Relaxed surfaces of CsGe3Rh4 (P4/mmm)

Miller indices refer to the conventional cell with roughly a = 4.0 Å, c = 10.4 Å. A slab's termination, or an adsorbate's site, needn't be the most stable one. Unless it was free, the lattice is the bulk crystal's, which may come from another functional.

A (001) slab with Cs beyond the crystal's formula (Cs2Ge3Rh4), relaxed in r2SCAN+rVV10:
9
Lattice="4.0975 0 0 0 4.0975 0 0 0 26.3552" pbc="T T F"
Cs 0 0 8.41
Ge 2.049 2.049 10.536
Rh 2.049 0 11.765
Rh 0 2.049 11.765
Ge 0 0 13.178
Rh 2.049 0 14.591
Rh 0 2.049 14.591
Ge 2.049 2.049 15.82
Cs 0 0 17.945
